Relaxed surfaces of Ta14O17 (I4/mmm)

Miller indices refer to the conventional cell with roughly a = 5.9 Å, c = 24.9 Å. A slab's termination, or an adsorbate's site, needn't be the most stable one. Unless it was free, the lattice is the bulk crystal's, which may come from another functional.

A (001) slab (34 O and 28 Ta atoms), relaxed in r2SCAN:
62
Lattice="5.8666 0 0 0 11.7332 0 0 0 27.2848" pbc="T T F"
O 0 11.732 7.297
Ta 0 0.002 9.022
O 1.469 4.397 9.4
O 4.398 4.397 9.4
O 1.467 7.35 9.408
O 4.4 7.35 9.408
O 1.44 1.441 9.468
O 4.427 1.441 9.468
Ta 2.933 2.936 9.531
Ta 0 5.874 9.534
Ta 2.933 8.817 9.538
O 1.44 10.311 9.483
O 4.426 10.311 9.483
Ta 1.504 1.498 11.511
Ta 4.363 1.498 11.511
Ta 1.471 4.395 11.453
Ta 4.395 4.395 11.453
Ta 1.481 7.36 11.456
Ta 4.385 7.36 11.456
Ta 1.51 10.235 11.531
Ta 4.356 10.235 11.531
O 2.933 0.005 11.583
O 0 2.927 11.585
O 2.933 5.871 11.596
O 0 8.814 11.587
O 1.467 1.467 13.642
O 4.4 1.467 13.642
Ta 2.933 2.917 13.62
O 1.474 4.396 13.615
O 4.392 4.396 13.615
O 1.467 7.333 13.642
O 4.4 7.333 13.642
Ta 2.933 8.811 13.611
Ta 0 0.016 13.664
Ta 0 5.855 13.674
O 1.459 10.271 13.67
O 4.407 10.271 13.67
O 2.933 0.006 15.7
O 0 2.928 15.702
O 2.933 5.852 15.697
O 0 8.795 15.689
Ta 1.43 1.435 15.774
Ta 4.437 1.435 15.774
Ta 1.423 4.432 15.753
Ta 4.444 4.432 15.753
Ta 1.452 7.306 15.829
Ta 4.415 7.306 15.829
Ta 1.462 10.271 15.832
Ta 4.405 10.271 15.832
Ta 0 5.849 17.746
O 1.493 1.493 17.817
O 4.373 1.493 17.817
O 1.493 4.355 17.802
O 4.374 4.355 17.802
Ta 2.933 8.793 17.75
Ta 0 11.731 17.754
O 1.466 7.317 17.877
O 4.4 7.317 17.877
O 1.465 10.269 17.884
O 4.402 10.269 17.884
Ta 2.933 2.931 18.263
O 2.933 2.935 19.987

A (213) slab (85 O and 70 Ta atoms), relaxed in r2SCAN with the first 69 atoms held:
155
Lattice="13.1182 0 0 -1.3118 12.995 0 0 0 28.6959" pbc="T T F"
Ta 7.871 6.715 11.85
Ta 9.825 8.947 11.824
Ta 3.275 8.952 11.841
Ta 11.806 11.172 11.81
Ta 3.935 2.378 11.851
Ta 5.889 4.443 11.879
Ta 12.458 4.448 11.896
O 5.895 2.494 12.5
O 12.459 2.497 12.511
O 1.312 4.752 12.473
O 3.28 6.895 12.481
O 9.839 6.895 12.481
O 5.247 9.037 12.488
O 0.664 11.296 12.462
O 7.218 11.292 12.451
Ta 3.284 4.837 13.12
Ta 9.852 4.843 13.138
Ta 11.806 7.075 13.112
Ta 0.67 9.347 13.083
Ta 7.22 9.341 13.065
Ta 2.624 11.412 13.11
Ta 7.871 2.617 13.152
O 7.871 0.795 13.731
O 3.282 2.889 13.745
O 5.247 5.15 13.724
O 0.656 7.292 13.731
O 7.215 7.292 13.731
O 9.183 9.435 13.738
O 4.583 11.691 13.706
O 11.148 11.695 13.717
O 9.847 2.893 13.755
Ta 4.578 9.741 14.324
Ta 11.146 9.747 14.342
Ta 6.559 11.967 14.31
Ta 11.806 3.172 14.352
Ta 0.642 5.237 14.379
Ta 7.21 5.243 14.396
Ta 2.624 7.51 14.35
O 0.647 3.288 15
O 7.212 3.292 15.011
O 9.183 5.547 14.974
O 4.591 7.689 14.981
O 11.15 7.689 14.981
O 0 9.832 14.989
O 1.971 12.087 14.951
O 8.535 12.09 14.962
Ta 4.605 5.637 15.638
Ta 11.155 5.632 15.621
Ta 6.559 7.869 15.612
Ta 1.972 10.136 15.566
Ta 8.54 10.141 15.583
Ta 10.495 12.206 15.611
Ta 2.624 3.412 15.652
O 2.624 1.589 16.231
O 11.153 3.684 16.245
O 0 5.944 16.224
O 1.968 8.087 16.231
O 8.527 8.087 16.231
O 3.935 10.229 16.239
O -0.664 12.486 16.207
O 5.9 12.489 16.218
O 4.6 3.687 16.256
Ta -0.67 10.536 16.825
Ta 5.899 10.541 16.842
Ta 1.312 12.761 16.811
Ta 6.559 3.967 16.852
Ta 1.963 6.037 16.897
Ta 8.513 6.032 16.88
Ta 10.495 8.304 16.85
O 7.944 4.623 7.024
O 11.993 9.135 7.084
O 2.775 7.389 7.541
O 4.671 9.479 7.584
Ta 4.624 7.641 8.141
Ta 7.431 3.212 8.232
Ta 9.271 5.398 8.177
Ta 11.328 7.698 8.168
Ta 0.138 9.909 8.323
O 7.714 1.143 8.368
O 11.336 5.601 8.364
O 3.96 12.106 8.451
O 2.044 10.091 8.629
O 4.678 5.598 8.735
O 6.619 7.785 8.725
O 2.766 3.467 8.766
O 8.478 10.035 8.823
Ta 5.927 0.677 9.03
Ta 2.016 8.049 9.163
Ta 4.589 3.669 9.312
Ta 8.491 8.192 9.253
Ta 4.018 10.194 9.264
Ta 11.161 3.748 9.392
Ta -0.045 5.933 9.427
Ta 9.273 1.6 9.588
O 11.311 1.729 9.7
O 1.943 6.024 9.898
O 10.511 8.241 9.942
O 6.609 3.865 9.972
O 8.57 6.101 9.957
O 5.918 10.46 9.984
O -0.625 10.578 9.964
O 4.693 1.601 10.131
Ta 1.99 3.954 10.481
Ta 8.582 4.083 10.55
Ta 3.951 6.25 10.569
Ta -0.621 8.548 10.554
Ta 5.928 8.482 10.575
Ta 7.857 10.658 10.607
Ta -0.008 1.863 10.822
O 0.006 0.011 11.117
O 1.953 2.018 11.235
O 10.521 4.355 11.224
O -0.653 6.504 11.23
O 5.914 6.463 11.245
O 1.319 8.628 11.225
O 3.268 10.882 11.22
O 9.847 10.901 11.201
O 8.601 2.083 11.32
O -0.616 8.49 17.417
O 9.636 12.908 17.363
O 1.964 4.095 17.491
O 8.547 4.12 17.455
O 3.96 6.341 17.49
O 5.931 8.473 17.497
O 7.821 10.689 17.55
O 3.313 12.828 17.624
O 7.898 1.607 17.711
Ta 6.59 0.2 17.878
Ta 12.43 6.49 18.14
Ta 3.447 10.873 18.147
Ta 9.812 10.862 18.086
Ta 10.462 4.324 18.226
Ta 6.003 6.322 18.178
Ta 1.333 8.729 18.186
Ta 9.571 0.892 18.336
O 5.994 4.513 18.679
O 12.433 4.484 18.733
O 7.868 6.766 18.743
O 9.799 8.942 18.694
O 0.897 12.881 18.725
O 3.298 8.895 18.848
O 11.688 11.057 18.782
O 10.346 2.37 19.026
Ta 5.221 9.048 19.23
Ta 6.773 11.486 19.212
Ta 9.831 6.85 19.264
Ta 0.437 11.13 19.297
Ta 1.226 4.807 19.409
Ta 3.229 6.72 19.36
O 9.831 5.057 19.925
O 3.121 4.993 20.045
O 11.721 7.21 19.959
O 0.638 9.305 20.106
Ta 0.492 7.22 20.493
O 0.605 5.455 21.188

A (001) slab (17 O and 14 Ta atoms), relaxed in r2SCAN with the first 12 atoms held:
31
Lattice="5.8666 0 0 0 5.8666 0 0 0 25.3722" pbc="T T F"
Ta 1.477 1.477 11.488
Ta 4.39 1.477 11.488
Ta 1.477 4.39 11.488
Ta 4.39 4.39 11.488
O 2.933 0 11.603
O 0 2.933 11.603
O 1.467 1.467 13.642
O 4.4 1.467 13.642
Ta 2.933 2.933 13.623
O 1.467 4.4 13.642
O 4.4 4.4 13.642
Ta 0 0 13.662
O 0 0 7.265
Ta 0 0 8.984
O 1.441 1.441 9.448
O 4.426 1.441 9.448
O 1.441 4.426 9.448
O 4.426 4.426 9.448
Ta 2.933 2.933 9.53
O 2.933 0 15.674
O 0 2.933 15.674
Ta 1.462 1.462 15.811
Ta 4.405 1.462 15.811
Ta 1.462 4.405 15.811
Ta 4.405 4.405 15.811
Ta 0 0 17.731
Ta 2.933 2.933 17.727
O 1.467 1.467 17.864
O 4.399 1.467 17.864
O 1.467 4.399 17.864
O 4.399 4.399 17.864

A (213) slab (85 O and 70 Ta atoms), relaxed in r2SCAN with the first 62 atoms held:
155
Lattice="13.1182 0 0 -1.3118 12.995 0 0 0 26.8474" pbc="T T F"
O 0 0 11.231
O 8.53 2.095 11.244
O 10.495 4.355 11.223
O -0.656 6.497 11.231
O 5.903 6.497 11.231
O 1.312 8.64 11.238
O 3.277 10.9 11.217
O 9.83 10.897 11.206
O 1.976 2.098 11.255
Ta 7.871 6.715 11.85
Ta 9.825 8.947 11.824
Ta 3.275 8.952 11.841
Ta 11.806 11.172 11.81
Ta 3.935 2.378 11.851
Ta 5.889 4.443 11.879
Ta 12.458 4.448 11.896
O 5.895 2.494 12.5
O 12.459 2.497 12.511
O 1.312 4.752 12.473
O 3.28 6.895 12.481
O 9.839 6.895 12.481
O 5.247 9.037 12.488
O 0.664 11.296 12.462
O 7.218 11.292 12.451
Ta 3.284 4.837 13.12
Ta 9.852 4.843 13.138
Ta 11.806 7.075 13.112
Ta 0.67 9.347 13.083
Ta 7.22 9.341 13.065
Ta 2.624 11.412 13.11
Ta 7.871 2.617 13.152
O 7.871 0.795 13.731
O 3.282 2.889 13.745
O 5.247 5.15 13.724
O 0.656 7.292 13.731
O 7.215 7.292 13.731
O 9.183 9.435 13.738
O 4.583 11.691 13.706
O 11.148 11.695 13.717
O 9.847 2.893 13.755
Ta 4.578 9.741 14.324
Ta 11.146 9.747 14.342
Ta 6.559 11.967 14.31
Ta 11.806 3.172 14.352
Ta 0.642 5.237 14.379
Ta 7.21 5.243 14.396
Ta 2.624 7.51 14.35
O 0.647 3.288 15
O 7.212 3.292 15.011
O 9.183 5.547 14.974
O 4.591 7.689 14.981
O 11.15 7.689 14.981
O 0 9.832 14.989
O 1.971 12.087 14.951
O 8.535 12.09 14.962
Ta 4.605 5.637 15.638
Ta 11.155 5.632 15.621
Ta 6.559 7.869 15.612
Ta 1.972 10.136 15.566
Ta 8.54 10.141 15.583
Ta 10.495 12.206 15.611
Ta 2.624 3.412 15.652
O 8.42 4.491 6.788
O 12.038 9.142 7.082
O 12.014 3.14 7.64
O 0.731 5.157 7.629
O 2.757 7.468 7.579
O 4.667 9.584 7.556
O 9.441 1.372 7.748
O 6.44 1.971 7.699
Ta 8.197 2.797 7.735
Ta 0.799 3.27 7.985
Ta 4.603 7.763 8.137
Ta 9.242 5.493 8.184
Ta 11.29 7.742 8.163
Ta 0.128 9.961 8.339
O 11.2 5.708 8.537
O 2.029 10.168 8.645
O 4.152 12.239 8.581
O 2.711 3.443 8.696
O 4.648 5.638 8.73
O 6.601 7.818 8.71
O 8.459 10.065 8.82
O 0.673 1.547 8.878
Ta 6.239 0.742 9.176
Ta 2.018 8.117 9.21
Ta 11.163 3.702 9.258
Ta 0.026 5.856 9.271
Ta 8.469 8.217 9.269
Ta 4.001 10.23 9.279
Ta 4.559 3.778 9.421
Ta 9.346 1.238 9.695
O 6.562 12.948 9.885
O 11.242 1.762 10.016
O 6.508 3.905 9.974
O 1.958 6.106 9.996
O 8.489 6.066 9.964
O 10.491 8.247 9.956
O 5.88 10.447 10.024
O -0.624 10.574 9.987
O 4.837 1.65 10.113
Ta 8.481 3.975 10.391
Ta 2.046 4.073 10.617
Ta 3.958 6.242 10.562
Ta -0.649 8.501 10.561
Ta 5.925 8.509 10.568
Ta 7.821 10.677 10.595
Ta 0.075 1.762 10.677
O 5.759 12.435 16.044
O 2.628 1.587 16.226
O 4.593 3.676 16.234
O -0.008 5.981 16.229
O 1.968 8.076 16.239
O 8.526 8.1 16.187
O 3.937 10.294 16.216
O -0.675 12.497 16.192
O 11.181 3.657 16.292
Ta 5.912 10.464 16.829
Ta 1.282 12.751 16.817
Ta 6.619 3.908 16.851
Ta 1.972 6.057 16.893
Ta 8.562 6.074 16.937
Ta 10.489 8.337 16.895
Ta -0.662 10.545 16.905
O 9.616 12.988 17.332
O 7.792 1.683 17.515
O 1.96 4.021 17.513
O 8.576 4.135 17.503
O 3.913 6.263 17.544
O -0.622 8.473 17.51
O 5.843 8.501 17.544
O 7.835 10.671 17.541
O 3.289 12.893 17.608
Ta 6.561 0.206 17.72
Ta 10.515 4.234 18.042
Ta 5.911 6.37 18.145
Ta 12.384 6.452 18.141
Ta 1.415 8.697 18.099
Ta 3.243 10.888 18.068
Ta 9.805 11.035 18.063
Ta 9.46 0.955 18.257
O 5.985 4.526 18.616
O 2.035 0.253 18.712
O 7.84 6.708 18.81
O 9.8 9.057 18.792
O 11.707 11.134 18.792
O 12.358 4.481 18.93
O 10.171 2.475 19.062
Ta 1.184 4.72 19.102
Ta 6.81 11.635 19.123
Ta 9.699 7.203 19.214
Ta 0.509 11.479 19.195
Ta 4.882 9.051 19.29
Ta 3.156 6.923 19.36
O 3.869 8.17 20.671

A (211) slab (68 O and 56 Ta atoms), relaxed in r2SCAN with the first 46 atoms held:
124
Lattice="13.1182 0 0 3.9354 12.454 0 0 0 25.127" pbc="T T F"
Ta 7.229 3.808 10.736
Ta 13.779 3.807 10.718
Ta 9.183 10.276 10.706
O 0.659 1.773 10.938
O 7.223 1.774 10.949
O 2.624 8.048 10.942
Ta 9.183 6 11.159
O 2.624 3.991 11.371
O 4.594 10.265 11.358
O 11.159 10.266 11.369
Ta 9.183 1.929 11.59
Ta 4.596 8.23 11.568
Ta 11.164 8.232 11.586
O 4.591 6.089 11.809
O 11.15 6.089 11.809
Ta 4.587 3.948 12.049
Ta 11.137 3.946 12.031
Ta 13.118 10.249 12.028
O 11.142 1.912 12.248
O 6.559 8.186 12.246
O 4.589 1.913 12.26
Ta 13.118 6.178 12.459
O 6.559 4.13 12.676
O 8.524 10.405 12.679
O 15.077 10.404 12.668
Ta 13.118 1.902 12.912
Ta 8.522 8.371 12.9
Ta 15.072 8.369 12.882
O 0 0 13.113
O 1.968 6.227 13.113
O 8.527 6.227 13.113
Ta 1.981 4.085 13.345
Ta 8.531 4.083 13.327
Ta 3.935 10.552 13.315
O 8.53 2.049 13.547
O 1.976 2.051 13.559
O 10.495 8.324 13.551
Ta 3.935 6.276 13.768
O 10.495 4.268 13.98
O 5.912 10.542 13.978
O 12.465 10.541 13.967
Ta 3.935 2.205 14.199
Ta 5.917 8.508 14.195
Ta 12.467 8.506 14.177
O 5.903 6.365 14.418
O 12.462 6.365 14.418
O 13.211 9.189 6.889
O 12.753 5.578 7.439
O 4.045 3.601 7.501
O 5.847 9.648 7.481
O 14.546 11.799 7.637
O 12.859 1.683 7.815
O 5.95 5.697 7.793
Ta 12.579 7.615 7.752
Ta 6.024 7.781 7.756
Ta 5.896 3.711 8.124
Ta 12.649 3.692 8.2
Ta 14.477 9.832 8.238
O 7.914 7.7 8.322
Ta 11.126 0.943 8.351
O 5.871 1.812 8.539
O 7.909 3.695 8.726
Ta 14.424 5.805 8.668
O 3.321 9.968 8.659
Ta 9.812 7.755 8.916
Ta 3.312 7.938 9.039
O 9.787 9.668 8.98
O 3.287 5.823 9.107
Ta 1.331 1.639 9.156
Ta 3.23 3.67 9.232
O 9.863 5.737 9.192
Ta 9.762 3.716 9.395
Ta 5.254 9.97 9.366
O 3.26 1.579 9.556
O 11.787 7.851 9.609
O 9.943 1.563 9.693
Ta 5.267 5.857 9.8
O 11.798 3.856 10.02
O 7.215 10.076 10.044
O 13.772 10.16 10.05
Ta 13.747 8.079 10.239
Ta 5.237 1.581 10.311
Ta 7.144 8.04 10.256
O 7.199 5.936 10.55
O 13.814 5.957 10.557
O 9.161 12.166 10.598
Ta 12.483 4.255 14.619
Ta 5.89 4.276 14.657
Ta 7.822 10.51 14.678
O 12.428 2.104 14.783
O 14.42 8.677 14.816
O 5.892 2.238 14.863
Ta 7.88 6.475 15.156
O 14.421 4.257 15.251
O 9.835 10.683 15.252
O 16.429 10.713 15.282
Ta 7.794 2.37 15.626
Ta 3.295 8.605 15.568
Ta 11.696 11.047 15.633
Ta 9.815 8.623 15.706
O 7.675 0.415 15.907
Ta 3.255 4.348 15.949
Ta 9.879 4.471 15.883
O 3.1 6.532 15.861
O 9.945 6.512 15.864
O 3.335 2.442 16.047
O 5.183 8.632 16.184
O 9.719 2.381 16.306
Ta 15.184 11.555 16.418
Ta 12.144 6.499 16.501
O 7.192 10.73 16.499
Ta 11.645 2.228 16.554
O 5.134 4.62 16.618
Ta 7.221 8.804 16.729
Ta 13.596 8.909 16.687
O 13.388 11.003 16.804
Ta 13.617 4.358 17.122
O 7.184 6.697 17.117
Ta 6.989 4.681 17.158
O 9.077 8.766 17.436
O 7.314 2.847 17.502
Ta 14.871 6.648 17.473
O 12.761 2.753 17.964
O 13.163 7.594 18.07

A (211) slab (68 O and 56 Ta atoms), relaxed in r2SCAN with the first 47 atoms held:
124
Lattice="13.1182 0 0 3.9354 12.454 0 0 0 25.1368" pbc="T T F"
O 2.624 0.553 10.713
O 4.591 6.78 10.713
O 11.15 6.78 10.713
Ta 4.605 4.638 10.945
Ta 11.155 4.636 10.927
Ta 6.559 11.105 10.915
O 11.153 2.602 11.147
O 4.6 2.603 11.159
O 13.118 8.877 11.151
Ta 6.559 6.829 11.368
O 13.118 4.82 11.58
O 8.535 11.095 11.578
O 15.089 11.094 11.567
Ta 6.559 2.758 11.799
Ta 8.54 9.061 11.795
Ta 15.09 9.059 11.777
O 8.527 6.918 12.018
O 15.086 6.918 12.018
Ta 8.513 4.775 12.24
Ta 10.495 11.078 12.237
Ta 1.963 4.777 12.258
O 1.965 2.742 12.469
O 8.518 2.741 12.458
O 3.935 9.015 12.455
Ta 10.495 7.007 12.668
O 3.935 4.959 12.885
O 5.9 11.234 12.888
O 12.454 11.233 12.877
Ta 10.495 2.731 13.121
Ta 5.899 9.2 13.109
Ta 12.449 9.198 13.091
O 10.495 0.829 13.322
O 5.903 7.056 13.322
O 12.462 7.056 13.322
Ta 5.908 4.912 13.536
Ta 14.43 11.381 13.524
Ta 12.476 4.914 13.554
O 5.906 2.878 13.756
O 12.471 2.88 13.768
O 7.871 9.153 13.76
Ta 14.43 7.105 13.977
O 7.871 5.097 14.19
O 9.841 11.37 14.176
O 16.406 11.371 14.187
Ta 1.312 3.034 14.408
Ta 3.293 9.337 14.405
Ta 9.843 9.335 14.386
O 10.239 6.391 7.154
O 10.545 10.12 7.234
Ta 8.139 6.428 7.59
O 1.405 4.429 7.696
O 16.322 10.482 7.692
O 8.064 0.21 7.842
O 3.325 6.535 7.989
Ta 9.966 8.401 7.962
Ta 3.406 8.62 7.974
O 10.276 2.557 8.116
Ta 3.249 4.555 8.345
Ta 9.945 4.653 8.353
O 5.283 8.584 8.55
Ta 11.863 10.727 8.482
Ta 8.531 1.819 8.567
O 3.239 2.651 8.737
Ta 11.751 6.611 8.77
O 5.273 4.51 8.948
O 13.821 10.805 8.892
O 7.119 10.618 9.118
Ta 7.215 8.719 9.169
Ta 13.764 8.756 9.235
Ta 11.869 2.468 9.374
Ta 13.704 4.51 9.426
O 7.148 6.6 9.352
O 13.748 6.652 9.351
Ta 7.165 4.535 9.568
Ta 15.752 10.801 9.586
O 13.768 2.407 9.803
O 9.188 8.821 9.813
O 7.308 2.412 9.899
Ta 2.63 6.707 9.999
O 9.186 4.573 10.272
O 4.571 10.93 10.28
O 11.133 10.978 10.267
Ta 2.629 2.414 10.511
Ta 4.535 8.881 10.466
Ta 11.125 8.867 10.5
O 3.3 7.214 14.581
O 9.811 7.194 14.592
Ta 3.26 5.122 14.845
Ta 9.844 5.088 14.906
Ta 5.249 11.352 14.895
O 9.83 2.988 15.061
O 3.313 3.062 15.075
O 11.81 9.133 15.054
Ta 5.238 7.283 15.344
O 13.598 11.507 15.445
O 11.817 5.257 15.523
O 7.238 11.523 15.536
Ta 5.219 2.917 15.741
Ta 13.847 9.357 15.754
O 5.27 1.073 15.95
O 13.773 7.337 15.919
Ta 7.171 9.502 15.867
O 7.218 7.348 16.037
Ta 9.241 11.541 16.021
Ta 7.258 5.25 16.116
Ta 13.813 5.2 16.124
O 13.83 3.282 16.261
O 7.175 3.175 16.448
O 15.702 9.451 16.399
Ta 9.215 7.343 16.482
O 4.555 11.56 16.703
Ta 9.114 3.342 16.842
O 2.554 5.404 16.821
Ta 11.086 9.55 16.908
Ta 4.585 9.649 16.947
Ta 12.37 11.716 16.92
O 4.514 7.51 17.32
Ta 4.409 5.547 17.381
Ta 11.029 5.503 17.373
O 4.765 3.659 17.481
O 6.416 9.562 17.626
O 10.504 11.549 17.586
O 10.879 7.503 17.666
O 10.363 3.91 18.219

A (112) slab (51 O and 42 Ta atoms), relaxed in r2SCAN with the first 43 atoms held:
93
Lattice="8.2967 0 0 0 13.061 0 0 0 27.4356" pbc="T T F"
Ta 4.148 0.496 11.384
O 2.065 0.571 11.409
O 6.231 0.571 11.409
Ta 0 0.653 11.436
O 2.074 7.147 11.424
O 6.222 7.147 11.424
Ta 0 7.261 11.447
Ta 4.148 7.251 11.474
Ta 2.06 2.511 12.058
Ta 6.237 2.511 12.058
O 0 9.199 12.102
O 4.148 9.193 12.119
Ta 0 4.535 12.737
O 2.074 4.554 12.743
Ta 4.148 4.573 12.749
O 6.222 4.554 12.743
Ta 2.089 6.597 13.427
Ta 6.208 6.597 13.427
O 0 12.977 13.367
O 4.148 12.971 13.384
Ta 4.148 1.848 14.039
Ta 0 1.857 14.012
Ta 4.148 8.455 14.05
O 2.074 1.961 14.062
O 6.222 1.961 14.062
O 2.083 8.537 14.077
O 6.214 8.537 14.077
Ta 0 8.612 14.102
O 0 3.895 14.71
O 4.148 3.895 14.71
O 0 10.426 14.71
Ta 0 12.24 15.317
O 2.083 12.315 15.342
O 6.214 12.315 15.342
O 2.074 5.829 15.357
O 6.222 5.829 15.357
Ta 0 5.934 15.408
Ta 4.148 5.943 15.38
Ta 4.148 12.397 15.37
Ta 2.089 1.194 15.992
Ta 6.208 1.194 15.992
O 4.148 7.881 16.035
O 0 7.875 16.052
O 2.063 2.143 7.203
O 6.234 2.143 7.203
Ta 4.148 2.147 7.627
Ta 0 2.06 7.663
Ta 2.037 3.953 8.183
Ta 6.26 3.953 8.183
O 2.074 6.038 8.491
O 6.222 6.038 8.491
Ta 4.148 5.871 8.825
Ta 0 5.963 8.862
O 4.148 1.232 9.323
O 0 1.197 9.376
Ta 2.101 7.879 9.54
Ta 6.195 7.879 9.54
O 2.061 9.891 9.903
O 6.236 9.891 9.903
Ta 0 3.231 10.046
Ta 4.148 3.221 10.024
O 2.076 3.346 10.123
O 6.221 3.346 10.123
Ta 0 9.701 10.245
Ta 4.148 9.847 10.308
O 4.148 5.23 10.741
O 4.148 11.727 10.671
O 0 5.236 10.751
O 2.077 3.254 16.6
O 6.219 3.254 16.6
Ta 4.148 3.233 16.726
Ta 0 3.253 16.721
O 4.148 11.85 17.23
O 0 12.032 17.209
Ta 2.004 5.217 17.412
Ta 6.293 5.217 17.412
Ta 4.148 0.599 17.864
O 2.11 7.192 17.921
O 6.187 7.192 17.921
Ta 0 0.747 17.967
O 2.076 0.682 17.992
O 6.22 0.682 17.992
Ta 0 7.119 18.011
Ta 4.148 7.648 18.118
O 4.148 2.549 18.7
O 0 2.596 18.708
O 4.148 9.217 18.827
Ta 4.148 4.496 19.211
Ta 0 4.661 19.249
O 2.071 4.507 19.319
O 6.226 4.507 19.319
O 4.148 6.371 19.585
O 0 6.504 19.854

A (215) slab (85 O and 70 Ta atoms), relaxed in r2SCAN with the first 80 atoms held:
155
Lattice="13.1182 0 0 -6.5591 14.0144 0 0 0 29.265" pbc="T T F"
O 0.656 7.621 11.742
O 7.215 7.621 11.742
Ta -1.972 10.146 11.905
Ta 4.578 10.137 11.889
Ta 7.871 2.918 12.006
O 5.247 5.512 12.117
O -4.583 12.562 12.097
O 1.971 12.557 12.087
Ta 2.624 7.946 12.312
O 3.282 3.291 12.541
O 0 10.345 12.526
O 9.847 3.297 12.551
Ta 0.642 5.715 12.746
Ta -2.624 12.792 12.714
Ta 7.21 5.723 12.762
O 7.871 1.228 12.901
O -1.968 8.235 12.901
O 4.591 8.235 12.901
Ta 1.972 10.747 13.04
Ta -1.312 3.678 13.088
Ta -4.578 10.755 13.056
O 9.183 6.126 13.276
O -0.664 13.173 13.251
O 5.9 13.179 13.261
Ta 6.559 8.525 13.49
O 0.647 3.908 13.705
O 7.212 3.913 13.715
O 3.935 10.959 13.685
Ta 1.312 13.552 13.796
Ta -1.963 6.325 13.897
Ta 4.605 6.333 13.914
O 1.968 8.849 14.06
O 8.527 8.849 14.06
Ta -0.67 11.365 14.207
Ta 5.899 11.374 14.223
Ta 2.624 4.146 14.324
O 0 6.74 14.435
O -3.277 13.785 14.406
O 3.288 13.79 14.416
Ta -2.624 9.174 14.631
O -5.247 11.573 14.845
O -1.965 4.519 14.859
O 4.6 4.525 14.869
Ta 11.806 0.005 15.033
Ta 8.513 6.943 15.065
Ta 1.963 6.951 15.081
O 2.624 2.456 15.22
O -0.656 9.463 15.22
O 5.903 9.463 15.22
Ta 6.559 4.906 15.406
Ta -3.275 11.975 15.358
Ta 3.293 11.983 15.375
O 0.647 0.387 15.57
O 7.212 0.392 15.58
O 3.935 7.354 15.595
Ta 1.312 9.753 15.809
O 1.965 5.141 16.034
O 8.518 5.136 16.024
O -1.312 12.186 16.004
Ta 2.624 0.766 16.115
Ta -0.642 7.561 16.232
Ta 5.908 7.553 16.216
O -3.28 10.077 16.379
O 3.28 10.077 16.379
Ta 0.651 12.601 16.542
Ta 7.201 12.593 16.526
Ta 10.495 5.374 16.643
O 4.6 1.004 16.734
O 11.153 0.998 16.724
O 7.871 7.968 16.754
Ta 5.247 10.402 16.949
O 5.906 5.747 17.178
O -0.647 5.753 17.188
O 2.624 12.8 17.163
Ta 6.559 1.233 17.352
Ta -3.284 8.179 17.399
Ta 3.266 8.171 17.383
O 10.495 3.684 17.538
O 0.656 10.691 17.538
O 7.215 10.691 17.538
O 6.717 9.471 7.17
O -0.687 9.898 7.548
O 2.682 5.082 7.908
Ta 8.01 10.394 8.284
Ta 6.063 8.249 8.491
Ta -0.527 8.267 8.544
O -3.187 10.717 8.552
O 3.23 10.677 8.728
Ta 4.027 6.007 8.935
O 6.092 6.204 9.039
O 1.366 8.45 9.044
Ta -1.249 10.847 9.19
Ta 2.164 3.898 9.33
O -0.606 6.313 9.381
Ta 3.255 8.948 9.52
Ta -3.267 8.887 9.652
O 2.453 1.875 9.791
O 10.639 4.208 9.827
O 0.646 11.331 9.785
O 7.256 11.37 9.774
Ta 7.826 6.769 10.049
O 5.247 9.093 10.159
Ta -0.664 4.503 10.344
O 6.519 13.93 10.326
Ta 5.917 4.596 10.421
Ta 2.625 11.543 10.401
O 9.817 6.935 10.464
O 3.304 7.008 10.548
Ta 0.67 1.541 10.571
Ta 0.663 9.489 10.732
Ta 7.209 9.497 10.692
Ta 3.998 2.527 10.928
O 1.348 4.828 10.947
O -1.983 11.931 10.934
O 4.589 11.934 10.934
O 6.057 2.622 11.033
Ta -1.29 7.231 11.095
Ta 9.853 4.987 11.428
O -3.942 9.708 11.381
O -0.547 2.63 11.524
Ta 3.317 5.129 11.492
Ta 6.541 12.235 11.551
Ta 9.79 1.989 17.681
Ta 1.326 6.112 17.703
Ta 4.656 13.138 17.757
O 2.009 1.19 17.861
O -1.284 8.574 17.927
Ta -1.878 13.259 17.875
Ta -3.939 10.984 18.195
O 3.341 6.343 18.256
O 9.841 6.356 18.332
O 6.521 13.405 18.376
Ta 7.247 8.852 18.549
Ta 0.752 8.704 18.589
O 8.062 1.815 18.68
O 4.554 11.33 18.708
Ta 1.808 13.778 18.74
O -1.963 11.346 18.846
Ta -4.628 13.626 18.982
Ta 5.266 6.245 19.084
O 2.613 9.223 19.089
Ta -0.002 11.594 19.133
O 0.768 7 19.384
O 7.171 6.978 19.408
O -2.774 13.946 19.434
Ta 4.554 9.433 19.53
Ta -2.018 9.312 19.661
O 5.264 4.719 19.907
O -4.643 11.891 19.994
Ta 9.127 7.397 20.082
O 6.45 9.796 20.219
O 4.661 7.68 20.281
O -2.118 7.725 20.661
Ta 8.312 9.949 20.741
O 8.477 8.319 21.719
